Relaxed surfaces of ThAl12 (I4/mmm)

Miller indices refer to the conventional cell with roughly a = 9.2 Å, c = 5.4 Å. A slab's termination, or an adsorbate's site, needn't be the most stable one. Unless it was free, the lattice is the bulk crystal's, which may come from another functional.

A (100) slab (24 Al and 2 Th atoms), relaxed in r2SCAN with the first 13 atoms held:
26
Lattice="5.3444 0 0 0 9.1975 0 0 0 23.4906" pbc="T T F"
Al 2.672 0 9.83
Al 1.336 2.299 10.109
Al 4.008 2.299 10.109
Al 1.336 6.898 10.109
Al 4.008 6.898 10.109
Al 0 4.599 10.389
Al 0 0 11.082
Al 2.672 1.327 12.409
Al 0 2.579 12.409
Th 2.672 4.599 12.409
Al 0 6.619 12.409
Al 2.672 7.871 12.409
Al 0 0 13.736
Al 2.672 2.012 7.739
Al 2.672 7.185 7.739
Al 0 3.26 7.841
Al 0 5.938 7.841
Th 0 0 8.095
Al 2.672 4.599 9.008
Al 0 4.599 14.384
Al 2.672 0 14.83
Al 1.351 2.345 14.785
Al 3.993 2.345 14.785
Al 1.351 6.853 14.785
Al 3.993 6.853 14.785
Al 2.672 4.599 15.641

A (100) slab (24 Al and 2 Th atoms), relaxed in r2SCAN with the first 13 atoms held:
26
Lattice="5.3444 0 0 0 9.1975 0 0 0 23.4906" pbc="T T F"
Al 2.672 2.012 6.489
Al 2.672 7.185 6.489
Al 0 3.26 6.591
Al 0 5.938 6.591
Th 0 0 6.845
Al 2.672 4.599 7.758
Al 2.672 0 8.58
Al 1.336 2.299 8.859
Al 4.008 2.299 8.859
Al 1.336 6.898 8.859
Al 4.008 6.898 8.859
Al 0 4.599 9.139
Al 0 0 9.832
Th 2.672 4.599 11.042
Al 2.672 1.344 11.146
Al 2.672 7.854 11.146
Al 0 2.559 11.187
Al 0 6.638 11.187
Al 0 0 12.529
Al 0 4.599 13.107
Al 1.351 2.343 13.542
Al 3.993 2.343 13.542
Al 1.351 6.855 13.542
Al 3.993 6.855 13.542
Al 2.672 0 13.566
Al 2.672 4.599 14.303

A (100) slab (24 Al and 2 Th atoms), relaxed in r2SCAN with the first 13 atoms held:
26
Lattice="5.3444 0 0 0 9.1975 0 0 0 23.4906" pbc="T T F"
Al 2.672 4.599 6.599
Al 2.672 0 7.411
Al 1.351 2.345 7.456
Al 3.993 2.345 7.456
Al 1.351 6.853 7.456
Al 3.993 6.853 7.456
Al 0 4.599 7.856
Al 0 0 8.505
Al 2.672 1.327 9.832
Al 0 2.579 9.832
Th 2.672 4.599 9.832
Al 0 6.619 9.832
Al 2.672 7.871 9.832
Al 0 0 11.126
Al 0 4.599 11.839
Al 1.347 2.317 12.136
Al 3.997 2.317 12.136
Al 1.347 6.881 12.136
Al 3.997 6.881 12.136
Al 2.672 0 12.403
Al 2.672 4.599 13.251
Th 0 0 14.128
Al 0 3.261 14.401
Al 0 5.937 14.401
Al 2.672 2.004 14.506
Al 2.672 7.193 14.506

A (100) slab with O added as an adsorbate (48 Al, 1 O and 4 Th atoms), relaxed in r2SCAN with the first 26 atoms held:
53
Lattice="5.3444 9.1975 0 -5.3444 9.1975 0 0 0 23.4906" pbc="T T F"
Al -2.672 4.599 6.599
Al 2.672 4.599 6.599
Al -2.672 9.198 7.411
Al 2.672 9.198 7.411
Al -1.351 2.345 7.456
Al 1.351 2.345 7.456
Al -1.351 6.853 7.456
Al 1.351 6.853 7.456
Al -1.351 11.543 7.456
Al 1.351 11.543 7.456
Al -1.351 16.05 7.456
Al 1.351 16.05 7.456
Al 0 4.599 7.856
Al 0 13.796 7.856
Al 0 0 8.505
Al 0 9.198 8.505
Al 0 2.579 9.832
Th -2.672 4.599 9.832
Th 2.672 4.599 9.832
Al 0 6.619 9.832
Al -2.672 7.871 9.832
Al 2.672 7.871 9.832
Al -2.672 10.525 9.832
Al 2.672 10.525 9.832
Al 0 11.776 9.832
Al 0 15.816 9.832
Al -5.3 9.195 11.133
Al 0 9.207 11.127
Al 0.018 4.6 11.821
Al 0.005 13.792 11.819
Al -3.979 6.857 12.135
Al -1.323 6.87 12.147
Al 1.362 6.874 12.147
Al -1.365 11.525 12.136
Al 1.327 11.503 12.123
Al 3.976 11.543 12.069
Al -1.324 16.086 12.142
Al 1.325 2.306 12.158
Al -2.666 9.184 12.421
Al 2.695 9.205 12.422
Al -2.63 4.572 13.276
Al -2.634 13.802 13.292
Th 0.033 9.192 14.15
Th 0.01 18.374 14.201
Al 0.07 3.246 14.444
Al 0.002 5.907 14.423
Al 0.036 12.444 14.427
Al -0.009 15.113 14.403
Al -2.652 7.181 14.505
Al 2.69 7.193 14.518
Al -2.629 11.23 14.519
Al 2.669 11.192 14.516
O -0.967 1.907 15.182

A (001) slab (48 Al and 4 Th atoms), relaxed in r2SCAN:
52
Lattice="9.1975 0 0 0 9.1975 0 0 0 26.3089" pbc="T T F"
Al 2.078 2.078 7.92
Al 7.12 7.12 7.92
Al 4.552 2.548 9.091
Al 2.548 4.552 9.091
Al 6.65 4.646 9.091
Al 4.646 6.65 9.091
Al 3.268 0.022 9.316
Al 0.022 3.268 9.316
Al 9.175 5.93 9.316
Al 5.93 9.175 9.316
Th 0 0 9.431
Al 6.916 2.282 10.298
Al 2.282 6.916 10.298
Al 2.327 2.327 10.589
Al 6.87 6.87 10.589
Al 4.601 1.328 11.79
Al 1.328 4.601 11.79
Th 4.599 4.599 11.756
Al 7.87 4.597 11.79
Al 4.597 7.87 11.79
Al 7.17 0.028 11.88
Al 9.17 2.027 11.88
Al 0.028 7.17 11.88
Al 2.027 9.17 11.88
Al 6.837 2.36 13.058
Al 2.36 6.837 13.058
Al 2.238 2.238 13.251
Al 6.959 6.959 13.251
Al 4.571 2.572 14.429
Al 2.572 4.571 14.429
Al 6.626 4.626 14.429
Al 4.626 6.626 14.429
Al 3.271 0.002 14.519
Al 0.002 3.271 14.519
Al 9.195 5.927 14.519
Al 5.927 9.195 14.519
Th 0 0 14.552
Al 6.926 2.272 15.72
Al 2.272 6.926 15.72
Al 2.317 2.317 16.011
Al 6.881 6.881 16.011
Th 4.599 4.599 16.878
Al 4.621 1.331 16.993
Al 1.331 4.621 16.993
Al 7.867 4.577 16.993
Al 4.577 7.867 16.993
Al 7.146 0.047 17.218
Al 9.15 2.051 17.218
Al 0.047 7.146 17.218
Al 2.051 9.15 17.218
Al 6.676 2.521 18.389
Al 2.521 6.676 18.389

A (001) slab with O added as an adsorbate (48 Al, 1 O and 4 Th atoms), relaxed in r2SCAN with the first 28 atoms held:
53
Lattice="9.1975 0 0 0 9.1975 0 0 0 26.3089" pbc="T T F"
Al 2.078 2.078 6.67
Al 7.12 7.12 6.67
Al 4.552 2.548 7.841
Al 2.548 4.552 7.841
Al 6.65 4.646 7.841
Al 4.646 6.65 7.841
Al 3.268 0.022 8.066
Al 0.022 3.268 8.066
Al 9.175 5.93 8.066
Al 5.93 9.175 8.066
Th 0 0 8.181
Al 6.916 2.282 9.048
Al 2.282 6.916 9.048
Al 2.327 2.327 9.339
Al 6.87 6.87 9.339
Al 4.601 1.328 10.54
Al 1.328 4.601 10.54
Th 4.599 4.599 10.506
Al 7.87 4.597 10.54
Al 4.597 7.87 10.54
Al 7.17 0.028 10.63
Al 9.17 2.027 10.63
Al 0.028 7.17 10.63
Al 2.027 9.17 10.63
Al 6.837 2.36 11.808
Al 2.36 6.837 11.808
Al 2.238 2.238 12.001
Al 6.959 6.959 12.001
Al 3.295 0 13.184
Al 4.593 2.594 13.17
Al 9.192 3.259 13.235
Al 2.569 4.576 13.221
Al 6.616 4.612 13.16
Al 0.006 5.907 13.222
Al 4.632 6.614 13.195
Th 0.015 9.174 13.293
Al 5.946 9.182 13.252
Al 2.237 6.988 14.427
Al 6.956 2.244 14.457
Al 2.314 2.271 14.684
Al 6.91 6.852 14.749
Al 4.634 1.286 15.712
Th 4.652 4.528 15.71
Al 7.928 4.543 15.72
Al 1.385 4.534 15.826
Al 4.616 7.838 15.795
Al 7.171 0.01 15.991
Al 0.01 2.047 15.968
Al 0.091 7.079 16.012
Al 2.066 9.188 16.003
O 2.743 4.915 17.007
Al 6.718 2.463 17.132
Al 2.553 6.722 17.098
